Relaxed structures from a DFT study of a Ga vacancy near the interface of Al2O3 on GaN(0001)

They can include metastable forms and reference structures, such as a clean host or a free molecule. Learned potentials proposed many of the starting structures, and made any amorphous part.

A periodic cell (Al52Ga74H4N75O79, charge -1), relaxed in r2SCAN:
284
Lattice="11.4785 0 0 -0.4415 11.47 0 -0.3313 -0.3754 23.6772" pbc="T T T"
N 0.795 10.096 0.044
N 8.738 2.453 0.107
N 2.502 3.986 0.086
N 10.962 4.787 0.129
N 4.575 6.205 0.149
N 7.014 8.698 0.128
N 6.529 0.179 0.25
N 0.328 1.692 0.196
N 3.905 9.366 0.206
N 1.667 7.077 0.274
N 10.047 7.844 0.294
N 9.166 10.906 0.294
Ga 5.154 1.49 0.678
Ga 2.149 2.19 0.707
Ga 7.328 3.767 0.658
Ga 10.465 3.017 0.769
Ga 4.307 4.478 0.771
Ga 1.231 5.254 0.806
Ga 9.552 6.029 0.792
Ga 3.505 7.565 0.839
Ga 0.336 8.366 0.843
Ga 2.549 10.624 0.753
Ga 10.967 11.344 0.804
Ga 8.292 0.73 0.854
Ga 8.675 9.078 0.906
Ga 5.674 9.803 0.853
N 5.176 1.461 2.671
N 2.102 2.21 2.68
N 10.493 2.985 2.723
N 7.384 3.751 2.658
N 4.291 4.495 2.733
N 9.6 6.031 2.741
N 2.533 10.635 2.72
N 10.951 11.389 2.748
N 8.281 0.709 2.784
N 1.218 5.274 2.751
N 3.416 7.583 2.776
N 0.341 8.345 2.78
N 8.722 9.114 2.827
N 5.635 9.882 2.786
N 6.504 6.835 2.916
Ga 3.425 0.949 3.346
Ga 5.633 3.237 3.332
Ga 7.808 5.539 3.319
Ga 4.76 6.295 3.338
Ga 6.498 0.204 3.371
Ga 0.344 1.711 3.361
Ga 8.712 2.508 3.361
Ga 2.538 3.987 3.366
Ga 10.926 4.767 3.378
Ga 1.663 7.057 3.397
Ga 10.043 7.816 3.392
Ga 6.945 8.588 3.412
Ga 3.863 9.367 3.382
Ga 0.789 10.124 3.408
Ga 9.174 10.901 3.402
N 6.509 0.2 5.326
N 3.416 0.947 5.31
N 0.338 1.705 5.322
N 8.73 2.483 5.324
N 5.636 3.236 5.299
N 2.526 3.99 5.329
N 10.933 4.76 5.339
N 7.847 5.521 5.312
N 4.73 6.296 5.331
N 10.052 7.818 5.347
N 3.857 9.369 5.338
N 1.649 7.052 5.35
N 6.963 8.623 5.379
N 0.775 10.116 5.355
N 9.18 10.898 5.355
Ga 7.399 3.753 5.948
Ga 4.304 4.511 5.926
Ga 6.518 6.809 5.914
Ga 11.383 -0.072 5.995
Ga 8.28 0.696 5.961
Ga 5.178 1.463 5.95
Ga 2.094 2.21 5.976
Ga 10.497 2.975 5.974
Ga 1.213 5.269 5.986
Ga 9.597 6.032 5.962
Ga 3.42 7.575 5.954
Ga 0.333 8.329 5.989
Ga 8.739 9.107 5.98
Ga 5.626 9.888 5.967
Ga 2.537 10.639 5.978
N 8.286 0.678 7.919
N 5.167 1.459 7.901
N 2.088 2.206 7.94
N 10.511 2.959 7.941
N 7.406 3.746 7.906
N 4.305 4.515 7.876
N 9.601 6.028 7.919
N 6.534 6.822 7.884
N 3.416 7.583 7.909
N 0.339 8.32 7.946
N 8.762 9.1 7.934
N 5.622 9.894 7.918
N 2.524 10.637 7.93
N -0.082 -0.087 7.953
N 1.208 5.266 7.963
Ga 8.73 2.461 8.541
Ga 5.627 3.242 8.506
Ga 2.564 3.986 8.54
Ga 7.832 5.539 8.549
Ga 4.764 6.308 8.479
Ga 6.97 8.621 8.507
Ga 3.856 9.371 8.541
Ga 6.504 0.212 8.558
Ga 3.416 0.939 8.583
Ga 0.341 1.676 8.627
Ga 10.896 4.755 8.577
Ga 1.669 7.062 8.575
Ga 10.058 7.794 8.585
Ga 0.782 10.09 8.612
Ga 9.186 10.889 8.58
N 5.625 3.258 10.436
N 4.776 6.326 10.408
N 6.983 8.673 10.445
N 6.481 0.258 10.508
N 3.394 0.93 10.54
N 8.735 2.459 10.481
N 2.595 3.98 10.504
N 7.808 5.539 10.518
N 10.065 7.757 10.542
N 3.848 9.381 10.483
N 9.211 10.893 10.53
N 0.34 1.639 10.627
N 10.87 4.748 10.555
N 1.692 7.033 10.563
N 0.796 10.023 10.578
Ga 7.387 3.727 11.049
Ga 1.219 5.22 11.001
Ga 10.471 2.933 11.142
Ga 4.372 4.564 11.066
Ga 6.505 6.877 11.064
Ga 3.485 7.592 11.083
Ga 8.767 9.114 11.09
Ga 5.627 9.929 11.062
Ga 8.274 0.677 11.179
Ga 5.14 1.526 11.172
Ga 2.118 2.217 11.197
Ga 2.533 10.615 11.204
Ga 9.529 6.024 11.272
Ga 0.334 8.241 11.253
Ga -0.516 11.273 11.298
H 8.308 0.624 12.712
O 1.102 5.027 12.833
O 6.58 7.39 12.831
O 7.313 3.371 12.873
O 4.769 4.78 12.913
O 3.88 7.515 12.886
O 9.071 8.962 12.92
O 5.331 10.006 12.879
O 4.782 1.937 12.953
O 1.84 2.452 13.037
O 10.397 3.001 13.081
O 9.032 6.131 13.134
O -0.251 10.7 13.091
O 2.553 10.832 13.086
O 0.224 7.851 13.162
Al 5.605 3.31 13.747
Al 8.138 7.671 13.66
Al 0.516 3.586 13.79
Al 5.294 8.392 13.806
Al 8.725 2.9 13.883
Al 4.03 6.073 13.912
Al 0.839 6.375 13.936
Al 4.159 10.907 13.945
Al 10.568 9.194 14.07
Al 1.133 11.131 14.299
Al 2.86 2.392 14.511
O 8.658 1.328 14.747
O -0.284 5.226 14.826
O 2.43 6.198 14.754
Al 9.343 5.735 14.915
O 6.967 8.624 14.851
O 5.546 0.469 15.015
O 4.129 3.591 14.994
O 4.249 9.426 14.973
O 5.084 6.863 15.056
O 9.655 7.625 15.098
O 3.06 0.734 15.205
O 0.422 0.783 15.157
O 6.658 2.972 15.224
O 8.976 4.017 15.177
O 0.715 9.623 15.231
O 9.445 10.242 15.213
Al 10.15 0.497 15.36
O 1.374 3.136 15.35
Al 7.033 1.171 15.597
O 7.526 5.939 15.648
Al 7.965 9.638 15.944
Al 6.503 7.318 16.125
Al 7.464 4.217 16.291
Al 4.511 0.838 16.506
Al 2.426 6.491 16.504
Al 0.635 1.965 16.625
Al -0.154 5.063 16.633
O 7.265 11.093 16.561
Al 4.349 3.958 16.726
Al 4.074 9.161 16.665
O 10.333 1.429 16.833
O 2.592 8.216 16.837
O 9.731 5.825 16.943
O 0.747 6.503 16.888
Al 0.982 9.097 16.891
Al 9.628 7.611 17.024
O 7.975 8.265 17.076
O 6.16 1.436 17.214
O 3.821 2.361 17.278
O 5.334 8.061 17.344
O 5.93 4.513 17.368
O 3.228 5.207 17.394
O 10.771 8.908 17.432
O -0.007 3.542 17.491
O 3.983 10.753 17.463
O 8.522 3.812 17.761
Al 9.581 2.454 18.023
Al 7.16 0.363 18.088
O 1.515 1.364 18.09
O 1.56 9.848 18.475
Al 9.073 5.355 18.683
O 8.507 1.192 18.76
Al 3.32 2.319 18.975
O 9.705 7.223 18.987
Al 5.077 7.675 19.063
Al 10.272 9.299 19.12
Al 1.537 -0.027 19.203
Al 5.892 4.642 19.209
O 2.141 3.67 19.315
O 8.679 10.117 19.33
O 5.914 10.788 19.254
O -0.625 11.012 19.316
Al 0.323 3.474 19.382
O 10.731 4.969 19.404
Al 2.939 5.315 19.38
O 4.652 6.008 19.376
O 3.749 8.81 19.417
Al 4.099 10.648 19.372
O 10.592 2.186 19.491
O 1.682 6.64 19.455
O 3.399 0.599 19.596
Al 9.87 0.497 19.683
O 4.815 3.261 19.659
O 7.55 5.205 19.68
Al 1.95 8.443 19.66
Al -0.189 6.664 19.815
O 6.502 8.079 19.932
Al 7.119 9.667 19.867
O 0.118 8.496 20.079
O 1.584 -0.282 21.138
O 6.734 2.088 21.34
O 0.554 3.644 21.297
O 3.079 5.115 21.271
O 3.975 10.612 21.33
O 9.326 0.621 21.41
O 3.403 2.283 21.544
O 9.012 3.813 21.497
O 5.817 4.771 21.493
O 10.773 6.307 21.547
O 2.045 8.652 21.477
Al 5.243 2.947 21.556
Al 7.63 5.117 21.61
O 7.251 9.753 21.623
Al 3.166 0.454 21.687
O 8.03 6.917 21.707
O 10.031 9.263 21.739
O 4.837 7.63 21.754
Al 0.479 9.593 21.775
Al 8.353 2.131 21.892
Al 2.248 3.652 21.881
Al 10.616 4.508 21.929
Al 6.636 8.045 21.934
Al 4.499 5.882 22.041
Al 3.675 8.989 22.034
Al 9.625 7.523 22.146
Al 8.761 10.472 22.155
H 6.238 -0.247 22.907
H -0.024 1.293 22.852
H 1.36 6.728 22.931
N 5.246 2.865 23.647
N 7.7 4.97 23.552
N 3.087 0.511 23.658

A periodic cell (Al52Ga74H4N75O79, charge +1, net moment 4 μB), relaxed in r2SCAN:
284
Lattice="11.4785 0 0 -0.4415 11.47 0 -0.3313 -0.3754 23.6772" pbc="T T T"
N 4.458 6.203 0.045
N 0.789 10.093 0.034
N 8.748 2.444 0.102
N 2.517 4 0.077
N 10.968 4.78 0.112
N 7.015 8.792 0.078
N 6.535 0.197 0.232
N 0.336 1.692 0.183
N 3.898 9.381 0.191
N 1.657 7.072 0.25
N 10.039 7.836 0.29
N 9.162 10.897 0.279
Ga 5.146 1.491 0.682
Ga 2.152 2.19 0.705
Ga 7.341 3.699 0.679
Ga 2.531 10.642 0.747
Ga 10.477 3.009 0.765
Ga 4.304 4.433 0.766
Ga 1.227 5.245 0.8
Ga 9.62 6.018 0.81
Ga 3.438 7.621 0.829
Ga 0.332 8.374 0.837
Ga 10.971 11.349 0.795
Ga 8.304 0.73 0.852
Ga 8.727 9.101 0.913
Ga 5.627 9.879 0.853
N 5.179 1.457 2.668
N 2.108 2.21 2.672
N 10.5 2.981 2.716
N 7.392 3.736 2.664
N 4.301 4.498 2.713
N 1.226 5.274 2.74
N 9.614 6.026 2.747
N 2.535 10.633 2.71
N 10.953 11.386 2.737
N 8.285 0.699 2.777
N 3.422 7.582 2.754
N 0.344 8.343 2.769
N 8.728 9.106 2.82
N 5.637 9.878 2.773
N 6.518 6.813 2.983
Ga 5.637 3.227 3.344
Ga 6.504 0.212 3.381
Ga 3.426 0.946 3.352
Ga 0.352 1.707 3.364
Ga 8.73 2.49 3.373
Ga 2.537 3.98 3.367
Ga 10.945 4.752 3.392
Ga 7.866 5.481 3.359
Ga 4.705 6.275 3.369
Ga 1.656 7.054 3.401
Ga 10.057 7.812 3.409
Ga 6.963 8.641 3.435
Ga 3.858 9.373 3.39
Ga 0.791 10.124 3.41
Ga 9.186 10.906 3.411
N 6.515 0.194 5.322
N 3.421 0.944 5.306
N 0.345 1.701 5.317
N 8.738 2.478 5.324
N 5.641 3.234 5.295
N 2.536 3.99 5.319
N 10.941 4.756 5.339
N 7.849 5.521 5.313
N 4.747 6.298 5.319
N 1.659 7.05 5.342
N 10.059 7.814 5.348
N 3.862 9.366 5.331
N 0.78 10.114 5.349
N 6.966 8.609 5.368
N 9.184 10.892 5.351
Ga 4.309 4.501 5.937
Ga 11.391 -0.074 6.003
Ga 8.287 0.69 5.973
Ga 5.181 1.457 5.959
Ga 2.1 2.208 5.982
Ga 10.507 2.97 5.986
Ga 7.404 3.74 5.961
Ga 1.222 5.267 5.996
Ga 9.613 6.03 5.977
Ga 6.528 6.804 5.954
Ga 3.422 7.58 5.965
Ga 0.343 8.33 5.998
Ga 8.752 9.105 5.992
Ga 5.625 9.887 5.978
Ga 2.539 10.64 5.986
N 8.291 0.676 7.919
N 5.173 1.457 7.899
N 2.094 2.205 7.937
N 10.517 2.957 7.941
N 7.413 3.745 7.903
N 4.312 4.517 7.873
N 9.605 6.026 7.919
N 6.539 6.819 7.892
N 3.423 7.58 7.905
N 0.346 8.319 7.945
N 8.765 9.098 7.932
N 5.629 9.889 7.916
N 2.53 10.635 7.928
N -0.076 -0.089 7.953
N 1.215 5.266 7.96
Ga 8.737 2.458 8.548
Ga 5.633 3.239 8.512
Ga 2.569 3.983 8.548
Ga 4.767 6.307 8.493
Ga 6.977 8.622 8.522
Ga 6.51 0.212 8.566
Ga 3.42 0.938 8.591
Ga 0.348 1.675 8.636
Ga 10.903 4.753 8.585
Ga 7.84 5.534 8.563
Ga 1.674 7.061 8.584
Ga 10.065 7.793 8.594
Ga 3.859 9.37 8.55
Ga 0.788 10.089 8.621
Ga 9.193 10.888 8.588
N 5.632 3.259 10.434
N 4.78 6.326 10.411
N 6.989 8.669 10.449
N 6.487 0.256 10.509
N 3.398 0.931 10.542
N 8.739 2.458 10.482
N 2.6 3.979 10.505
N 7.814 5.538 10.52
N 10.069 7.758 10.543
N 3.852 9.38 10.486
N 9.216 10.893 10.531
N 0.346 1.641 10.628
N 10.876 4.748 10.555
N 1.696 7.034 10.562
N 0.801 10.025 10.581
Ga 1.225 5.221 11.005
Ga 10.475 2.933 11.143
Ga 7.392 3.725 11.054
Ga 4.377 4.563 11.069
Ga 6.509 6.872 11.072
Ga 3.488 7.591 11.091
Ga 8.772 9.115 11.095
Ga 5.634 9.927 11.062
Ga 8.279 0.676 11.183
Ga 5.145 1.526 11.174
Ga 2.123 2.218 11.208
Ga 2.537 10.618 11.211
Ga 9.535 6.024 11.274
Ga 0.339 8.243 11.257
Ga -0.511 11.277 11.302
H 8.313 0.625 12.717
O 1.109 5.033 12.835
O 6.583 7.386 12.834
O 4.789 1.943 12.948
O 7.319 3.372 12.876
O 4.778 4.785 12.908
O 3.879 7.507 12.891
O 9.075 8.968 12.923
O 5.342 9.996 12.877
O 1.834 2.459 13.047
O 10.398 3.006 13.078
O 9.033 6.135 13.129
O -0.247 10.712 13.095
O 2.56 10.845 13.093
O 0.227 7.861 13.164
Al 5.606 3.317 13.739
Al 8.141 7.676 13.659
Al 0.51 3.595 13.789
Al 5.295 8.38 13.803
Al 8.733 2.9 13.879
Al 4.026 6.063 13.917
Al 0.841 6.384 13.933
Al 4.173 10.893 13.931
Al 10.571 9.206 14.067
Al 1.135 11.15 14.302
Al 2.843 2.411 14.526
O 8.652 1.335 14.756
O -0.29 5.239 14.818
O 2.426 6.202 14.763
Al 9.343 5.736 14.902
O 6.966 8.62 14.854
O 5.532 0.468 15.01
O 4.111 3.62 14.985
O 4.248 9.419 14.966
O 5.082 6.854 15.062
O 9.652 7.623 15.1
O 0.413 0.796 15.162
O 3.037 0.758 15.226
O 6.641 2.981 15.229
O 8.981 4.015 15.179
O 0.718 9.641 15.236
O 9.444 10.241 15.22
Al 10.143 0.498 15.365
O 1.354 3.158 15.365
Al 7.02 1.176 15.588
O 7.535 5.942 15.647
Al 7.958 9.641 15.943
Al 6.503 7.314 16.118
Al 7.468 4.221 16.277
Al 4.496 0.841 16.492
Al 2.42 6.492 16.509
Al 0.623 1.965 16.628
Al -0.158 5.046 16.618
O 7.25 11.094 16.559
Al 4.347 3.971 16.71
Al 4.067 9.159 16.652
O 10.328 1.411 16.853
O 0.755 6.461 16.924
O 2.582 8.218 16.852
Al 0.985 9.122 16.891
O 9.735 5.823 16.96
Al 9.624 7.609 17.007
O 7.973 8.271 17.085
O 6.141 1.442 17.207
O 3.818 2.378 17.266
O 5.323 8.051 17.344
O 5.921 4.538 17.356
O 3.252 5.231 17.425
O 10.781 8.889 17.437
O -0.037 3.536 17.504
O 3.971 10.752 17.459
O 8.502 3.813 17.768
Al 9.564 2.452 18.021
Al 7.142 0.371 18.076
O 1.52 1.389 18.113
O 1.564 9.859 18.485
Al 9.071 5.355 18.677
O 8.487 1.189 18.766
Al 3.278 2.313 18.941
O 9.696 7.22 19.011
Al 5.066 7.675 19.049
Al 10.271 9.293 19.113
Al 1.529 -0.022 19.211
Al 5.889 4.628 19.165
O 5.903 10.79 19.247
O 2.123 3.67 19.321
Al 2.911 5.312 19.35
O -0.629 11.011 19.312
Al 0.304 3.458 19.377
O 3.751 8.808 19.443
O 8.683 10.115 19.35
Al 4.088 10.655 19.354
O 10.567 2.183 19.501
O 10.708 4.953 19.454
O 4.649 6.013 19.473
O 1.673 6.645 19.462
O 3.395 0.609 19.607
Al 9.861 0.493 19.67
O 4.805 3.278 19.667
O 7.529 5.2 19.686
Al 1.942 8.444 19.654
Al -0.195 6.663 19.812
Al 7.112 9.681 19.846
O 6.496 8.082 19.926
O 0.115 8.503 20.087
O 1.581 -0.282 21.142
O 0.541 3.604 21.305
O 3.022 5.116 21.265
O 3.982 10.626 21.331
O 9.322 0.615 21.408
O 6.728 2.088 21.352
Al 5.235 2.941 21.541
O 8.991 3.817 21.525
O 2.042 8.644 21.48
O 3.413 2.287 21.563
O 5.818 4.77 21.565
Al 7.623 5.095 21.574
O 10.776 6.31 21.558
O 7.242 9.743 21.622
Al 3.167 0.459 21.671
O 8.001 6.892 21.747
O 10.019 9.247 21.746
O 4.845 7.642 21.778
Al 6.63 8.045 21.84
Al 0.473 9.586 21.759
Al 8.353 2.115 21.883
Al 2.232 3.632 21.862
Al 10.616 4.506 21.897
Al 4.472 5.896 21.867
Al 3.668 9.008 22.008
Al 9.617 7.513 22.137
Al 8.763 10.467 22.134
H -0.014 1.296 22.838
H 6.232 -0.217 22.888
H 1.333 6.726 22.907
N 7.751 4.918 23.57
N 3.088 0.517 23.653
N 5.257 2.867 23.657

A periodic cell (Al52Ga74H4N75O79, charge +4, net moment 1 μB), relaxed in r2SCAN:
284
Lattice="11.4785 0 0 -0.4415 11.47 0 -0.3313 -0.3754 23.6772" pbc="T T T"
N 2.543 4.032 0.041
N 0.789 10.122 0.029
N 8.732 2.486 0.112
N 10.948 4.801 0.089
N 6.535 0.194 0.228
N 0.31 1.718 0.175
N 1.705 7.083 0.237
N 6.945 8.6 0.191
N 3.902 9.418 0.172
N 10.046 7.869 0.306
N 9.151 10.888 0.283
N 5.074 6.448 0.483
N 6.206 6.564 0.553
Ga 5.117 1.423 0.687
Ga 2.122 2.193 0.699
Ga 2.522 10.679 0.749
Ga 10.475 3.026 0.798
Ga 7.255 3.416 0.83
Ga 4.254 4.268 0.839
Ga 1.268 5.253 0.793
Ga 0.354 8.436 0.846
Ga 10.949 11.359 0.804
Ga 8.307 0.691 0.867
Ga 3.345 7.788 0.909
Ga 8.638 9.083 0.929
Ga 5.67 9.84 0.854
Ga 9.965 6.135 0.973
N 5.175 1.479 2.66
N 2.105 2.231 2.658
N 10.497 2.997 2.726
N 7.389 3.754 2.687
N 4.29 4.524 2.719
N 1.215 5.288 2.725
N 2.535 10.646 2.703
N 10.95 11.399 2.736
N 8.28 0.72 2.779
N 9.622 6.041 2.793
N 3.421 7.594 2.775
N 0.344 8.353 2.765
N 8.72 9.123 2.833
N 5.633 9.896 2.777
N 6.513 6.83 3.042
Ga 6.5 0.22 3.401
Ga 3.417 0.96 3.366
Ga 0.353 1.709 3.381
Ga 8.749 2.483 3.422
Ga 5.612 3.23 3.398
Ga 2.513 3.99 3.398
Ga 7.856 5.511 3.401
Ga 4.704 6.296 3.435
Ga 1.64 7.064 3.434
Ga 3.868 9.412 3.427
Ga 0.791 10.144 3.426
Ga 9.183 10.918 3.43
Ga 10.96 4.739 3.451
Ga 10.053 7.872 3.461
Ga 6.958 8.666 3.468
N 6.51 0.207 5.328
N 3.417 0.956 5.304
N 0.34 1.711 5.318
N 8.733 2.489 5.342
N 5.635 3.246 5.311
N 2.531 4.002 5.325
N 7.85 5.528 5.328
N 4.736 6.306 5.349
N 3.858 9.378 5.345
N 0.776 10.123 5.349
N 10.941 4.766 5.362
N 1.653 7.06 5.351
N 10.056 7.829 5.371
N 6.96 8.624 5.39
N 9.177 10.905 5.357
Ga 11.384 -0.067 6.019
Ga 8.279 0.695 6.001
Ga 5.175 1.46 5.982
Ga 2.094 2.213 5.999
Ga 10.506 2.974 6.014
Ga 7.401 3.75 5.994
Ga 4.3 4.51 5.972
Ga 1.222 5.28 6.028
Ga 9.612 6.043 6.008
Ga 6.526 6.82 5.983
Ga 3.413 7.596 5.996
Ga 0.342 8.346 6.027
Ga 8.743 9.123 6.024
Ga 5.622 9.902 6.009
Ga 2.53 10.651 6.004
N 8.284 0.683 7.934
N 5.167 1.463 7.908
N 2.089 2.21 7.939
N 10.511 2.964 7.948
N 7.404 3.751 7.919
N 4.31 4.522 7.889
N 9.6 6.034 7.933
N 6.536 6.829 7.906
N 3.418 7.59 7.918
N 8.759 9.109 7.949
N 5.624 9.903 7.934
N 2.522 10.641 7.932
N -0.084 -0.086 7.954
N 1.213 5.274 7.97
N 0.342 8.326 7.957
Ga 5.626 3.24 8.535
Ga 4.763 6.316 8.508
Ga 6.971 8.632 8.544
Ga 6.504 0.224 8.594
Ga 3.416 0.939 8.597
Ga 0.338 1.675 8.638
Ga 8.733 2.464 8.565
Ga 2.565 3.987 8.556
Ga 10.899 4.759 8.597
Ga 7.833 5.541 8.581
Ga 1.671 7.07 8.602
Ga 10.06 7.804 8.608
Ga 3.854 9.381 8.566
Ga 0.78 10.099 8.637
Ga 9.188 10.898 8.611
N 4.775 6.333 10.418
N 6.477 0.274 10.536
N 3.391 0.924 10.539
N 8.738 2.465 10.489
N 5.622 3.252 10.454
N 2.6 3.98 10.499
N 7.806 5.54 10.528
N 10.062 7.766 10.546
N 6.982 8.676 10.466
N 3.849 9.388 10.492
N 9.208 10.903 10.548
N 0.332 1.637 10.612
N 10.876 4.752 10.557
N 1.697 7.038 10.57
N 0.789 10.03 10.589
Ga 1.226 5.221 10.999
Ga 10.477 2.936 11.141
Ga 7.389 3.726 11.056
Ga 4.372 4.569 11.065
Ga 6.504 6.876 11.082
Ga 3.487 7.601 11.095
Ga 8.769 9.124 11.104
Ga 5.628 9.938 11.071
Ga 8.276 0.688 11.201
Ga 5.114 1.529 11.193
Ga 2.106 2.212 11.163
Ga 2.527 10.613 11.216
Ga 9.535 6.029 11.26
Ga 0.334 8.245 11.255
Ga -0.516 11.282 11.32
H 8.332 0.658 12.736
O 1.136 5.008 12.824
O 6.58 7.383 12.848
O 7.317 3.33 12.87
O 4.828 4.799 12.893
O 3.903 7.528 12.891
O 9.078 8.981 12.932
O 5.342 10.024 12.882
O 4.674 1.977 12.986
O 1.821 2.404 12.993
O 10.424 2.989 13.077
O 9.039 6.141 13.11
O 0.229 7.85 13.149
O -0.248 10.72 13.12
O 2.554 10.825 13.093
Al 8.148 7.679 13.646
Al 5.622 3.322 13.724
Al 0.563 3.554 13.76
Al 5.305 8.413 13.79
Al 8.759 2.87 13.856
Al 4.075 6.074 13.886
Al 0.876 6.379 13.895
Al 4.159 10.912 13.941
Al 10.582 9.202 14.063
Al 1.147 11.101 14.324
Al 2.962 2.335 14.357
O 2.468 6.186 14.719
O 8.687 1.33 14.783
O -0.252 5.257 14.811
Al 9.39 5.73 14.845
O 6.971 8.627 14.849
O 4.119 3.611 14.935
O 5.569 0.472 15
O 4.263 9.433 14.964
O 8.984 4.029 15.13
O 5.075 6.847 15.098
O 9.652 7.621 15.08
O 0.475 0.747 15.242
O 3.106 0.719 15.193
O 6.653 2.962 15.21
O 0.726 9.565 15.232
O 9.467 10.252 15.249
O 1.432 3.124 15.306
Al 10.194 0.51 15.386
Al 7.048 1.174 15.586
O 7.579 5.964 15.668
Al 7.963 9.655 15.922
Al 6.519 7.326 16.099
Al 7.481 4.229 16.187
Al 2.509 6.55 16.429
Al 4.524 0.847 16.471
Al 0.68 2.034 16.597
Al 4.274 3.959 16.631
Al -0.049 5.153 16.588
Al 4.112 9.203 16.643
O 7.239 11.083 16.561
O 10.369 1.553 16.819
O 0.805 6.662 16.794
Al 9.605 7.626 16.937
O 2.68 8.229 16.884
Al 0.975 8.941 16.859
O 9.82 5.843 16.964
O 7.976 8.292 17.086
O 6.15 1.448 17.22
O 5.865 4.544 17.213
O 3.812 2.381 17.259
O 5.367 8.088 17.347
O 3.204 5.23 17.418
O 10.757 8.862 17.446
O 0.168 3.681 17.518
O 3.998 10.772 17.483
O 8.485 3.827 17.725
Al 9.461 2.415 18.009
Al 7.103 0.315 18.07
O 1.53 1.432 18.162
O 1.546 9.813 18.47
Al 9.108 5.376 18.585
O 8.458 1.139 18.756
Al 3.16 2.249 18.871
Al 5.901 4.537 18.947
Al 5.092 7.724 19.017
O 9.648 7.179 19.058
Al 10.259 9.31 19.088
Al 1.515 -0.061 19.183
Al 2.829 5.302 19.26
O 5.906 10.726 19.27
O -0.651 11.035 19.27
Al 0.279 3.458 19.357
O 2.13 3.654 19.424
O 1.613 6.623 19.444
O 8.681 10.098 19.432
Al 4.087 10.644 19.365
O 10.498 2.221 19.475
O 7.466 5.243 19.499
O 4.652 6.02 19.465
O 3.749 8.78 19.496
O 3.389 0.597 19.618
O 10.639 4.925 19.558
Al 1.913 8.438 19.645
Al 9.84 0.495 19.682
O 4.836 3.33 19.669
Al -0.248 6.679 19.844
Al 7.11 9.623 19.898
O 6.473 8.02 20.019
O 0.08 8.511 20.091
O 1.565 -0.294 21.124
Al 7.609 5.149 21.241
O 6.712 2.074 21.343
O 0.516 3.596 21.33
O 3.056 5.153 21.297
Al 4.588 5.92 21.298
O 3.969 10.614 21.336
O 9.305 0.641 21.428
Al 5.23 2.939 21.483
O 2.011 8.616 21.48
Al 3.158 0.457 21.636
O 3.444 2.296 21.569
O 8.865 3.926 21.621
O 10.784 6.342 21.598
O 5.902 4.799 21.658
Al 0.454 9.583 21.749
O 7.239 9.7 21.669
Al 2.243 3.64 21.789
Al 10.586 4.544 21.831
O 10.007 9.238 21.784
Al 8.319 2.13 21.891
O 7.977 6.778 21.864
O 4.799 7.566 21.852
Al 6.607 8.029 21.995
Al 3.643 8.986 21.979
Al 8.751 10.466 22.136
Al 9.6 7.516 22.153
H -0.047 1.323 22.831
H 6.232 -0.232 22.884
H 1.39 6.768 22.894
N 3.068 0.539 23.633
N 5.256 2.875 23.656
